Relaxed structures from a DFT study of Cu substituting for Co at the Σ5 (310)[001] symmetric tilt grain boundary in fluorite CoSi2

They can include metastable forms and reference structures, such as a clean host or a free molecule. Learned potentials proposed many of the starting structures, and made any amorphous part.

A periodic cell (Co57CuSi116), relaxed in r2SCAN with the first 30 atoms held:
174
Lattice="10.6311 0 0 0 8.4046 0 0 0 24.8159" pbc="T T T"
Co 2.725 0.786 0.029
Si 3.656 7.072 0.006
Co 8.019 0.847 0.064
Si 0.061 6.964 0.959
Si 1.296 2.67 1.147
Si 9.299 2.707 1.142
Si 6.72 2.503 1.173
Si 3.938 2.69 1.153
Co 5.468 6.508 1.215
Co 7.831 4.404 1.833
Si 4.041 0.046 1.969
Si 6.635 0.032 1.978
Si 9.235 0.237 1.963
Si 1.421 0.259 1.953
Co 2.629 4.325 1.968
Co 8.079 4.057 22.852
Si 1.355 8.123 22.975
Si 9.35 8.109 22.986
Si 1.401 2.174 23.518
Si 9.254 2.189 23.509
Co 5.449 6.568 23.541
Si 6.733 2.352 23.583
Si 3.936 2.537 23.591
Co 0.077 6.292 23.7
Co 10.608 3.738 24.37
Si 6.377 4.64 24.621
Co 4.04 4.792 24.641
Si 8.87 5.306 24.746
Si 1.798 5.151 24.792
Si 7.248 7.15 24.793
Co 5.315 1.776 2.718
Co 10.607 1.854 2.802
Si 1.356 5.994 2.813
Si 9.26 6 2.775
Si 3.973 5.97 2.871
Si 6.682 6.009 3.001
Si 6.614 3.483 3.649
Si 9.237 3.532 3.611
Co 2.655 7.718 3.628
Si 1.338 3.511 3.659
Si 3.984 3.474 3.663
Co 8.003 7.726 3.669
Co 10.598 5.193 4.439
Si 1.316 0.989 4.487
Si 3.996 0.983 4.489
Si 6.625 0.979 4.496
Si 9.309 1.004 4.506
Co 5.305 5.151 4.549
Co 2.661 2.649 5.336
Co 7.95 2.667 5.315
Si 1.32 6.865 5.316
Si 3.979 6.865 5.334
Si 9.302 6.873 5.347
Si 6.638 6.873 5.366
Si 1.322 4.361 6.134
Si 9.286 4.356 6.144
Co -0.001 0.145 6.167
Co 5.308 0.15 6.19
Si 3.964 4.33 6.198
Si 6.646 4.341 6.209
Si 1.323 1.824 7.014
Si 6.641 1.828 7.045
Si 9.285 1.829 7.014
Co 2.648 6.032 7.016
Co 7.972 6.038 7.03
Si 3.974 1.822 7.051
Co 0.001 3.531 7.814
Si 1.323 7.717 7.833
Si 9.291 7.734 7.842
Co 5.308 3.529 7.893
Si 3.99 7.693 7.861
Si 6.621 7.697 7.883
Co 2.622 0.949 8.741
Co 7.968 0.961 8.749
Si 1.3 5.227 8.668
Si 3.933 5.173 8.704
Si 6.688 5.167 8.708
Si 9.339 5.236 8.664
Si 1.307 2.676 9.49
Si 3.928 2.7 9.494
Si 9.301 2.668 9.462
Si 6.667 2.716 9.56
Co 5.306 6.808 9.623
Co 10.629 7 9.554
Si 3.992 0.119 10.33
Si 6.616 0.123 10.372
Co 2.547 4.344 10.432
Co 8.131 4.367 10.384
Si 1.296 0.27 10.536
Si 9.3 0.268 10.534
Si 1.376 6.194 11.111
Si 9.229 6.224 11.12
Co 5.228 1.869 11.154
Si 3.907 6.046 11.173
Si 6.716 5.996 11.174
Co 10.592 2.082 11.276
Co 10.616 4.643 11.96
Si 4.076 3.699 12.183
Cu 6.496 3.731 12.252
Si 3.422 1.222 12.395
Si 7.046 1.332 12.42
Si 1.725 3.092 12.374
Si 8.836 3.146 12.394
Co 2.625 7.536 12.484
Co 7.944 7.614 12.461
Si 10.59 1.404 13.358
Co 5.216 1.869 13.639
Si 1.316 5.684 13.551
Si 9.322 5.721 13.554
Si 6.725 5.842 13.587
Si 3.927 5.883 13.581
Co 2.783 4.016 14.256
Co 7.951 4.078 14.361
Si 1.396 8.145 14.38
Si 9.213 8.139 14.386
Si 4 8.368 14.401
Si 6.598 8.377 14.39
Co 5.312 6.639 15.142
Si 1.372 2.401 15.177
Si 9.259 2.405 15.203
Co 0.012 6.533 15.216
Si 6.651 2.425 15.331
Si 3.959 2.4 15.405
Si 1.393 4.871 16.031
Co 2.625 0.678 16.074
Co 7.982 0.685 16.061
Si 4.012 4.923 16.065
Si 6.625 4.928 16.083
Si 9.269 4.888 16.062
Co 0.018 3.209 16.826
Si 1.32 7.396 16.913
Si 4.001 7.428 16.922
Si 6.629 7.427 16.913
Si 9.316 7.41 16.91
Co 5.312 3.255 16.988
Si 1.323 1.534 17.748
Si 9.311 1.541 17.735
Co 2.68 5.738 17.733
Co 7.959 5.752 17.746
Si 3.984 1.528 17.777
Si 6.648 1.541 17.763
Si 1.334 4.046 18.547
Si 9.302 4.042 18.535
Si 3.978 4.073 18.64
Si 6.652 4.085 18.627
Co 0.009 8.259 18.581
Co 5.321 8.26 18.612
Co 2.65 2.365 19.432
Co 7.98 2.383 19.433
Si 1.348 6.574 19.428
Si 9.302 6.581 19.421
Si 3.986 6.58 19.469
Si 6.66 6.59 19.471
Si 9.305 0.695 20.229
Co 10.616 4.87 20.213
Si 1.354 0.664 20.254
Si 4.005 0.714 20.304
Si 6.641 0.716 20.287
Co 5.312 4.895 20.338
Si 1.276 3.158 21.068
Si 3.921 3.243 21.112
Si 6.695 3.243 21.12
Si 9.332 3.174 21.089
Co 2.672 7.437 21.178
Co 8.028 7.465 21.162
Si 1.317 5.742 21.849
Si 6.733 5.71 21.901
Si 9.334 5.724 21.913
Co 10.63 1.367 21.962
Co 5.315 1.626 22.037
Si 3.957 5.66 22.061
Co 2.454 4.04 22.778
Si 4.029 8.317 22.785
Si 6.658 8.319 22.754

A periodic cell (Co57CuSi116), relaxed in r2SCAN with the first 30 atoms held:
174
Lattice="10.6311 0 0 0 8.4046 0 0 0 24.8159" pbc="T T T"
Co 2.725 0.786 0.029
Si 3.656 7.072 0.006
Co 8.019 0.847 0.064
Si 0.061 6.964 0.959
Si 1.296 2.67 1.147
Si 9.299 2.707 1.142
Si 6.72 2.503 1.173
Si 3.938 2.69 1.153
Co 5.468 6.508 1.215
Co 7.831 4.404 1.833
Si 4.041 0.046 1.969
Si 6.635 0.032 1.978
Si 9.235 0.237 1.963
Si 1.421 0.259 1.953
Co 2.629 4.325 1.968
Co 8.079 4.057 22.852
Si 1.355 8.123 22.975
Si 9.35 8.109 22.986
Si 1.401 2.174 23.518
Si 9.254 2.189 23.509
Co 5.449 6.568 23.541
Si 6.733 2.352 23.583
Si 3.936 2.537 23.591
Co 0.077 6.292 23.7
Co 10.608 3.738 24.37
Si 6.377 4.64 24.621
Co 4.04 4.792 24.641
Si 8.87 5.306 24.746
Si 1.798 5.151 24.792
Si 7.248 7.15 24.793
Co 5.315 1.773 2.719
Co 10.607 1.851 2.802
Si 1.356 5.991 2.813
Si 9.26 5.997 2.774
Si 3.977 5.965 2.872
Si 6.678 6.004 3.002
Si 6.615 3.478 3.649
Si 9.236 3.528 3.61
Co 2.655 7.711 3.631
Si 1.341 3.505 3.658
Si 3.984 3.468 3.664
Co 8.004 7.72 3.669
Co 10.599 5.187 4.436
Si 1.314 0.98 4.489
Si 3.997 0.974 4.489
Si 6.624 0.969 4.499
Si 9.312 0.996 4.504
Co 5.305 5.141 4.555
Co 2.663 2.64 5.336
Co 7.951 2.658 5.312
Si 1.32 6.854 5.321
Si 3.975 6.85 5.339
Si 9.304 6.863 5.345
Si 6.643 6.862 5.367
Si 9.292 4.343 6.145
Si 1.324 4.351 6.129
Co 5.306 0.132 6.187
Co 10.626 0.131 6.171
Si 3.97 4.315 6.204
Si 6.65 4.329 6.211
Si 1.328 1.804 7.01
Si 3.974 1.803 7.048
Si 6.641 1.811 7.043
Si 9.281 1.813 7.009
Co 2.642 6.016 7.026
Co 7.981 6.027 7.03
Co 0.014 3.512 7.807
Si 1.306 7.694 7.846
Co 5.322 3.504 7.898
Si 3.993 7.674 7.863
Si 6.619 7.676 7.883
Si 9.296 7.721 7.859
Co 2.616 0.923 8.734
Co 7.951 0.948 8.748
Si 3.945 5.148 8.695
Si 6.704 5.144 8.697
Si 1.307 5.198 8.683
Si 9.345 5.213 8.663
Si 9.297 2.642 9.42
Si 1.316 2.659 9.489
Si 3.925 2.668 9.471
Si 6.656 2.715 9.623
Co 5.317 6.767 9.623
Co 10.624 6.98 9.597
Si 3.978 0.077 10.325
Si 6.602 0.079 10.362
Co 2.598 4.312 10.433
Co 8.158 4.329 10.379
Si 1.279 0.277 10.539
Si 9.276 0.272 10.533
Co 5.189 1.821 11.135
Si 1.43 6.188 11.091
Si 9.155 6.234 11.103
Si 6.667 5.834 11.188
Si 3.914 6.037 11.178
Co 10.543 2.11 11.274
Cu 10.612 4.562 11.922
Si 4.241 3.757 12.231
Si 1.813 3.002 12.324
Co 6.566 3.612 12.257
Si 3.401 1.207 12.378
Si 6.962 1.302 12.411
Si 8.762 3.142 12.404
Co 2.603 7.532 12.476
Co 7.898 7.605 12.455
Si 10.575 1.438 13.351
Co 5.164 1.865 13.623
Si 6.659 5.711 13.57
Si 1.356 5.782 13.572
Si 9.252 5.832 13.575
Si 3.917 5.9 13.586
Co 2.736 4.037 14.233
Co 8.021 4.105 14.364
Si 1.399 8.211 14.371
Si 9.185 8.205 14.374
Si 3.989 8.375 14.402
Si 6.575 8.369 14.396
Co 5.306 6.636 15.139
Si 1.357 2.424 15.183
Si 9.273 2.428 15.22
Co 0.007 6.591 15.194
Si 6.642 2.471 15.268
Si 3.941 2.432 15.392
Co 7.961 0.723 16.048
Si 1.37 4.902 16.029
Co 2.623 0.705 16.077
Si 3.993 4.936 16.056
Si 6.645 4.944 16.075
Si 9.291 4.921 16.072
Co 0.022 3.229 16.849
Si 1.315 7.421 16.911
Si 3.999 7.447 16.917
Si 6.624 7.444 16.904
Si 9.304 7.442 16.901
Co 5.312 3.28 16.96
Si 6.638 1.568 17.748
Si 9.302 1.562 17.732
Co 2.671 5.76 17.728
Co 7.962 5.777 17.747
Si 1.324 1.552 17.754
Si 3.988 1.552 17.769
Si 9.294 4.06 18.54
Si 1.34 4.065 18.554
Si 3.979 4.088 18.628
Si 6.65 4.101 18.615
Co 0.001 8.277 18.576
Co 5.319 8.277 18.607
Co 2.656 2.38 19.432
Co 7.971 2.396 19.431
Si 1.341 6.59 19.426
Si 9.303 6.595 19.422
Si 3.986 6.594 19.462
Si 6.656 6.604 19.468
Si 1.355 0.677 20.249
Si 9.298 0.71 20.226
Co 10.615 4.882 20.216
Si 4.004 0.724 20.302
Si 6.639 0.726 20.283
Co 5.311 4.906 20.331
Si 1.276 3.166 21.068
Si 9.33 3.181 21.087
Si 3.925 3.253 21.112
Si 6.689 3.252 21.118
Co 2.671 7.446 21.174
Co 8.027 7.474 21.161
Si 1.32 5.749 21.848
Si 6.733 5.716 21.898
Si 9.33 5.73 21.915
Co 10.63 1.37 21.961
Co 5.314 1.63 22.036
Si 3.957 5.667 22.057
Co 2.455 4.043 22.778
Si 4.029 8.319 22.784
Si 6.656 8.322 22.754

A periodic cell (Co57CuSi116), relaxed in r2SCAN with the first 30 atoms held:
174
Lattice="10.6311 0 0 0 8.4046 0 0 0 24.8159" pbc="T T T"
Co 2.725 0.786 0.029
Si 3.656 7.072 0.006
Co 8.019 0.847 0.064
Si 0.061 6.964 0.959
Si 1.296 2.67 1.147
Si 9.299 2.707 1.142
Si 6.72 2.503 1.173
Si 3.938 2.69 1.153
Co 5.468 6.508 1.215
Co 7.831 4.404 1.833
Si 4.041 0.046 1.969
Si 6.635 0.032 1.978
Si 9.235 0.237 1.963
Si 1.421 0.259 1.953
Co 2.629 4.325 1.968
Co 8.079 4.057 22.852
Si 1.355 8.123 22.975
Si 9.35 8.109 22.986
Si 1.401 2.174 23.518
Si 9.254 2.189 23.509
Co 5.449 6.568 23.541
Si 6.733 2.352 23.583
Si 3.936 2.537 23.591
Co 0.077 6.292 23.7
Co 10.608 3.738 24.37
Si 6.377 4.64 24.621
Co 4.04 4.792 24.641
Si 8.87 5.306 24.746
Si 1.798 5.151 24.792
Si 7.248 7.15 24.793
Co 5.315 1.777 2.718
Co 10.606 1.855 2.803
Si 1.358 5.996 2.812
Si 9.257 6.002 2.774
Si 3.975 5.97 2.872
Si 6.679 6.009 3.002
Si 6.612 3.485 3.65
Si 9.235 3.535 3.612
Co 2.655 7.72 3.63
Si 1.338 3.512 3.659
Si 3.985 3.475 3.665
Co 8 7.728 3.668
Co 10.598 5.198 4.436
Si 1.316 0.993 4.489
Si 3.996 0.986 4.489
Si 6.623 0.981 4.5
Si 9.303 1.01 4.504
Co 5.304 5.151 4.557
Co 2.664 2.652 5.338
Co 7.945 2.672 5.317
Si 1.316 6.871 5.316
Si 3.979 6.867 5.335
Si 9.301 6.879 5.343
Si 6.635 6.878 5.366
Si 1.325 4.367 6.128
Si 9.282 4.363 6.141
Co 5.304 0.153 6.194
Co 10.622 0.153 6.167
Si 3.97 4.327 6.209
Si 6.641 4.342 6.22
Si 1.32 1.833 7.011
Si 9.278 1.838 7.016
Co 2.647 6.033 7.014
Co 7.97 6.047 7.025
Si 3.969 1.825 7.057
Si 6.638 1.833 7.052
Co 0.005 3.543 7.805
Si 1.325 7.722 7.815
Si 9.272 7.75 7.839
Co 5.311 3.52 7.922
Si 3.984 7.698 7.86
Si 6.619 7.701 7.888
Co 2.606 0.954 8.745
Si 1.29 5.248 8.67
Si 3.929 5.175 8.703
Si 6.7 5.17 8.702
Si 9.349 5.259 8.66
Co 7.95 0.978 8.766
Si 9.309 2.671 9.441
Si 1.297 2.695 9.499
Si 3.901 2.713 9.502
Si 6.665 2.759 9.643
Co 5.309 6.793 9.623
Co 10.627 7.06 9.552
Si 3.991 0.111 10.313
Si 6.598 0.097 10.371
Co 2.539 4.37 10.432
Co 8.171 4.375 10.369
Si 1.281 0.311 10.568
Si 9.278 0.296 10.563
Si 1.358 6.222 11.104
Si 9.238 6.231 11.108
Co 5.183 1.847 11.158
Si 6.693 5.884 11.177
Si 3.876 6.088 11.164
Co 10.56 2.124 11.291
Co 0.012 4.663 11.968
Si 4.197 3.813 12.139
Co 6.576 3.626 12.221
Si 3.341 1.231 12.342
Si 1.77 3.112 12.344
Si 7.041 1.316 12.391
Si 8.823 3.248 12.385
Co 7.93 7.595 12.445
Co 2.591 7.55 12.498
Si 10.567 1.439 13.36
Cu 5.183 1.938 13.609
Si 1.309 5.709 13.557
Si 6.688 5.7 13.554
Si 9.329 5.729 13.561
Si 3.902 5.881 13.572
Co 2.751 4.03 14.254
Co 7.992 4.071 14.379
Si 9.236 8.138 14.376
Si 1.361 8.162 14.387
Si 3.939 8.332 14.387
Si 6.676 8.294 14.38
Co 5.31 6.644 15.112
Si 1.352 2.408 15.18
Si 9.287 2.406 15.225
Co 0.01 6.546 15.229
Si 6.716 2.432 15.325
Si 3.886 2.424 15.421
Si 1.383 4.876 16.037
Si 4.01 4.93 16.049
Co 2.622 0.677 16.074
Co 7.986 0.679 16.055
Si 6.638 4.937 16.072
Si 9.287 4.886 16.075
Co 0.029 3.203 16.859
Co 5.32 3.238 16.934
Si 1.325 7.393 16.923
Si 4.005 7.424 16.918
Si 6.628 7.418 16.909
Si 9.314 7.406 16.92
Si 9.312 1.535 17.74
Co 2.691 5.732 17.733
Si 1.328 1.524 17.759
Si 3.989 1.524 17.779
Si 6.652 1.533 17.762
Co 7.955 5.747 17.75
Si 9.299 4.04 18.544
Si 1.345 4.047 18.559
Si 3.994 4.059 18.621
Si 6.645 4.07 18.61
Co 0.008 8.254 18.589
Co 5.322 8.255 18.606
Co 2.66 2.363 19.433
Co 7.976 2.377 19.434
Si 1.353 6.569 19.429
Si 9.3 6.577 19.426
Si 3.992 6.575 19.468
Si 6.658 6.585 19.47
Si 9.303 0.692 20.233
Co 10.619 4.87 20.219
Si 1.359 0.663 20.256
Si 4.011 0.709 20.303
Si 6.639 0.712 20.287
Co 5.315 4.884 20.326
Si 1.28 3.154 21.067
Si 3.924 3.241 21.111
Si 6.696 3.239 21.119
Si 9.332 3.172 21.088
Co 2.676 7.435 21.177
Co 8.024 7.463 21.163
Si 1.321 5.744 21.851
Si 6.727 5.704 21.898
Si 9.332 5.724 21.915
Co 0 1.365 21.963
Co 5.315 1.625 22.038
Si 3.965 5.657 22.055
Co 2.457 4.04 22.778
Si 4.03 8.315 22.785
Si 6.658 8.319 22.756

A periodic cell (Co57CuSi116), relaxed in r2SCAN with the first 30 atoms held:
174
Lattice="10.6311 0 0 0 8.4046 0 0 0 24.8159" pbc="T T T"
Co 2.725 0.786 0.029
Si 3.656 7.072 0.006
Co 8.019 0.847 0.064
Si 0.061 6.964 0.959
Si 1.296 2.67 1.147
Si 9.299 2.707 1.142
Si 6.72 2.503 1.173
Si 3.938 2.69 1.153
Co 5.468 6.508 1.215
Co 7.831 4.404 1.833
Si 4.041 0.046 1.969
Si 6.635 0.032 1.978
Si 9.235 0.237 1.963
Si 1.421 0.259 1.953
Co 2.629 4.325 1.968
Co 8.079 4.057 22.852
Si 1.355 8.123 22.975
Si 9.35 8.109 22.986
Si 1.401 2.174 23.518
Si 9.254 2.189 23.509
Co 5.449 6.568 23.541
Si 6.733 2.352 23.583
Si 3.936 2.537 23.591
Co 0.077 6.292 23.7
Co 10.608 3.738 24.37
Si 6.377 4.64 24.621
Co 4.04 4.792 24.641
Si 8.87 5.306 24.746
Si 1.798 5.151 24.792
Si 7.248 7.15 24.793
Co 5.313 1.776 2.719
Co 10.607 1.854 2.801
Si 1.358 5.996 2.814
Si 9.257 6.002 2.773
Si 3.971 5.972 2.87
Si 6.679 6.008 3.001
Si 6.611 3.484 3.647
Si 9.238 3.534 3.609
Co 2.652 7.72 3.629
Si 1.336 3.512 3.659
Si 3.982 3.474 3.665
Co 8 7.726 3.669
Co 10.597 5.198 4.434
Si 1.318 0.993 4.489
Si 3.992 0.986 4.49
Si 6.621 0.979 4.498
Si 9.306 1.006 4.5
Co 5.3 5.152 4.55
Co 2.661 2.655 5.342
Co 7.949 2.668 5.314
Si 1.317 6.868 5.321
Si 3.974 6.866 5.335
Si 9.3 6.877 5.346
Si 6.635 6.877 5.364
Si 1.317 4.363 6.136
Si 9.287 4.357 6.134
Co 5.301 0.15 6.19
Co 10.625 0.153 6.163
Si 3.969 4.327 6.207
Si 6.64 4.337 6.195
Si 1.319 1.83 7.017
Si 6.638 1.826 7.038
Si 9.281 1.832 7.005
Co 2.645 6.03 7.021
Co 7.968 6.041 7.031
Si 3.969 1.823 7.056
Co 10.628 3.542 7.822
Si 1.311 7.716 7.833
Si 9.282 7.755 7.837
Co 5.322 3.523 7.912
Si 3.985 7.694 7.867
Si 6.617 7.714 7.881
Si 6.634 5.204 8.635
Si 9.353 5.26 8.629
Co 2.609 0.945 8.744
Si 1.308 5.228 8.681
Si 3.925 5.167 8.705
Co 7.956 0.976 8.763
Si 9.347 2.619 9.435
Si 1.306 2.68 9.513
Si 3.908 2.691 9.492
Si 6.61 2.672 9.607
Co 5.317 6.786 9.624
Co 10.609 7 9.552
Si 3.965 0.092 10.344
Si 6.599 0.095 10.373
Co 2.566 4.345 10.446
Cu 8.145 4.32 10.437
Si 1.278 0.276 10.546
Si 9.277 0.277 10.562
Co 5.184 1.831 11.146
Si 1.375 6.203 11.107
Si 6.659 5.919 11.218
Si 3.896 6.059 11.179
Si 9.264 6.256 11.159
Co 10.561 2.096 11.294
Co 0.036 4.654 11.998
Co 6.615 3.605 12.242
Si 4.265 3.759 12.217
Si 1.772 3.08 12.337
Si 3.389 1.248 12.396
Si 6.981 1.322 12.416
Co 7.909 7.606 12.441
Si 8.883 3.188 12.498
Co 2.609 7.556 12.468
Si 10.591 1.407 13.367
Co 5.173 1.877 13.631
Si 1.341 5.697 13.563
Si 6.694 5.706 13.581
Si 9.337 5.717 13.576
Si 3.914 5.899 13.582
Co 2.801 3.996 14.244
Co 7.994 4.08 14.402
Si 9.212 8.135 14.371
Si 1.406 8.151 14.383
Si 4 8.365 14.394
Si 6.592 8.353 14.384
Co 5.316 6.622 15.136
Si 1.376 2.398 15.184
Si 9.274 2.4 15.222
Co 0.029 6.542 15.223
Si 6.65 2.431 15.296
Si 3.959 2.394 15.415
Co 7.978 0.681 16.043
Si 1.399 4.865 16.029
Co 2.633 0.673 16.082
Si 4.017 4.915 16.066
Si 6.641 4.928 16.094
Si 9.29 4.892 16.086
Co 0.033 3.202 16.844
Si 1.327 7.395 16.922
Si 4.01 7.423 16.919
Si 6.632 7.421 16.907
Si 9.316 7.412 16.907
Co 5.323 3.252 16.98
Si 9.31 1.537 17.733
Co 2.685 5.734 17.732
Si 1.331 1.527 17.755
Si 3.993 1.526 17.781
Si 6.653 1.537 17.751
Co 7.966 5.756 17.759
Si 9.306 4.038 18.54
Si 1.344 4.045 18.555
Si 3.986 4.067 18.636
Si 6.656 4.084 18.627
Co 0.008 8.258 18.583
Co 5.326 8.256 18.611
Co 2.657 2.363 19.436
Co 7.979 2.378 19.431
Si 1.351 6.572 19.428
Si 9.307 6.582 19.429
Si 3.99 6.579 19.468
Si 6.662 6.589 19.474
Si 9.305 0.695 20.23
Co 10.62 4.869 20.216
Si 1.357 0.663 20.255
Si 4.011 0.71 20.305
Si 6.642 0.715 20.286
Co 5.314 4.892 20.337
Si 1.279 3.156 21.069
Si 3.925 3.243 21.114
Si 6.697 3.241 21.119
Si 9.332 3.172 21.088
Co 2.674 7.436 21.177
Co 8.029 7.466 21.164
Si 1.32 5.743 21.85
Si 6.733 5.709 21.902
Si 9.334 5.723 21.915
Co 0 1.366 21.962
Co 5.316 1.626 22.037
Si 3.96 5.659 22.06
Co 2.455 4.04 22.779
Si 4.029 8.316 22.784
Si 6.658 8.319 22.755

A periodic cell (Co57CuSi116), relaxed in r2SCAN with the first 30 atoms held:
174
Lattice="10.6311 0 0 0 8.4046 0 0 0 24.8159" pbc="T T T"
Co 2.725 0.786 0.029
Si 3.656 7.072 0.006
Co 8.019 0.847 0.064
Si 0.061 6.964 0.959
Si 1.296 2.67 1.147
Si 9.299 2.707 1.142
Si 6.72 2.503 1.173
Si 3.938 2.69 1.153
Co 5.468 6.508 1.215
Co 7.831 4.404 1.833
Si 4.041 0.046 1.969
Si 6.635 0.032 1.978
Si 9.235 0.237 1.963
Si 1.421 0.259 1.953
Co 2.629 4.325 1.968
Co 8.079 4.057 22.852
Si 1.355 8.123 22.975
Si 9.35 8.109 22.986
Si 1.401 2.174 23.518
Si 9.254 2.189 23.509
Co 5.449 6.568 23.541
Si 6.733 2.352 23.583
Si 3.936 2.537 23.591
Co 0.077 6.292 23.7
Co 10.608 3.738 24.37
Si 6.377 4.64 24.621
Co 4.04 4.792 24.641
Si 8.87 5.306 24.746
Si 1.798 5.151 24.792
Si 7.248 7.15 24.793
Co 5.315 1.776 2.718
Co 10.606 1.854 2.801
Si 1.357 5.994 2.812
Si 9.258 6 2.773
Si 3.974 5.97 2.87
Si 6.68 6.008 3
Si 6.613 3.483 3.649
Si 9.235 3.532 3.611
Co 2.654 7.718 3.629
Si 1.338 3.509 3.657
Si 3.984 3.472 3.663
Co 8.001 7.727 3.665
Co 10.598 5.193 4.434
Si 1.314 0.988 4.487
Si 3.996 0.982 4.486
Si 6.624 0.978 4.499
Si 9.305 1.006 4.503
Co 5.303 5.149 4.551
Co 2.662 2.647 5.334
Co 7.948 2.667 5.315
Si 1.318 6.864 5.315
Si 3.978 6.862 5.333
Si 9.303 6.875 5.338
Si 6.633 6.876 5.358
Si 1.324 4.36 6.126
Si 9.285 4.356 6.141
Co 5.304 0.147 6.188
Co 10.623 0.146 6.165
Si 3.968 4.322 6.2
Si 6.642 4.336 6.209
Si 1.323 1.822 7.009
Si 6.639 1.826 7.049
Si 9.28 1.832 7.015
Co 2.649 6.024 7.013
Co 7.969 6.044 7.012
Si 3.968 1.815 7.05
Co 0.011 3.532 7.807
Si 1.324 7.71 7.812
Si 9.276 7.74 7.837
Co 5.306 3.514 7.904
Si 3.987 7.69 7.86
Si 6.617 7.697 7.884
Si 9.35 5.247 8.638
Co 2.608 0.938 8.737
Si 1.301 5.228 8.673
Si 3.932 5.164 8.701
Si 6.679 5.172 8.673
Co 7.955 0.969 8.761
Si 9.311 2.668 9.45
Si 1.308 2.676 9.493
Si 3.907 2.694 9.487
Co 0.003 7.026 9.541
Si 6.653 2.737 9.623
Co 5.298 6.792 9.618
Si 3.967 0.097 10.335
Co 8.134 4.389 10.323
Si 6.597 0.096 10.362
Co 2.558 4.347 10.441
Si 9.287 0.276 10.542
Si 1.295 0.272 10.555
Co 5.184 1.833 11.141
Si 1.369 6.203 11.103
Si 9.22 6.224 11.082
Si 6.683 5.883 11.155
Si 3.892 6.061 11.177
Co 10.594 2.078 11.277
Co 10.628 4.662 11.988
Si 8.829 3.191 12.19
Co 6.596 3.616 12.233
Si 4.248 3.758 12.214
Si 1.765 3.107 12.335
Si 3.387 1.246 12.393
Si 6.982 1.316 12.406
Co 2.596 7.555 12.492
Co 7.917 7.599 12.456
Si 10.567 1.47 13.371
Si 6.658 5.771 13.516
Si 9.348 5.823 13.517
Co 5.182 1.867 13.629
Si 1.33 5.701 13.556
Si 3.903 5.904 13.579
Co 2.792 4.008 14.247
Cu 7.992 4.048 14.291
Si 1.389 8.179 14.386
Si 9.215 8.175 14.371
Si 3.996 8.361 14.396
Si 6.592 8.351 14.381
Co 5.331 6.609 15.134
Si 1.384 2.405 15.191
Si 9.302 2.37 15.25
Co 0.01 6.557 15.215
Si 6.606 2.391 15.313
Si 3.953 2.399 15.407
Co 7.969 0.704 16.048
Si 1.397 4.883 16.027
Co 2.636 0.677 16.084
Si 4.001 4.92 16.065
Si 6.609 4.948 16.125
Si 9.328 4.923 16.107
Co 0.022 3.221 16.843
Si 1.321 7.404 16.917
Si 4.011 7.426 16.917
Si 6.632 7.44 16.913
Si 9.313 7.437 16.914
Co 5.329 3.262 16.971
Si 9.31 1.546 17.747
Co 2.68 5.743 17.731
Co 7.97 5.751 17.735
Si 1.329 1.537 17.754
Si 3.994 1.535 17.782
Si 6.646 1.541 17.772
Si 9.306 4.043 18.558
Si 1.34 4.054 18.556
Si 3.986 4.075 18.632
Si 6.653 4.087 18.637
Co 0.007 8.268 18.585
Co 5.323 8.259 18.614
Co 2.657 2.373 19.432
Co 7.978 2.385 19.436
Si 1.349 6.58 19.429
Si 9.306 6.584 19.422
Si 3.986 6.583 19.47
Si 6.664 6.591 19.467
Si 9.303 0.698 20.235
Co 10.621 4.876 20.222
Si 1.36 0.671 20.254
Si 4.007 0.715 20.304
Si 6.641 0.716 20.289
Co 5.314 4.897 20.337
Si 1.279 3.158 21.07
Si 3.925 3.247 21.114
Si 6.693 3.244 21.123
Si 9.334 3.176 21.092
Co 2.673 7.441 21.18
Co 8.028 7.463 21.159
Si 1.322 5.747 21.853
Si 6.734 5.71 21.902
Si 9.333 5.725 21.917
Co 0 1.367 21.964
Co 5.315 1.627 22.037
Si 3.958 5.66 22.061
Co 2.455 4.04 22.78
Si 4.03 8.318 22.786
Si 6.658 8.319 22.755
